Relaxed crystal structures

Fe4N (I4/mmm), relaxed in r2SCAN:
{"group": "I4/mmm", "cell": {"a": 3.859, "c": 7.211}, "sites": [["Fe", "4c", 0, 0.5, 0], ["Fe", "4e", 0, 0, 0.2705], ["N", "2a", 0, 0, 0]]}
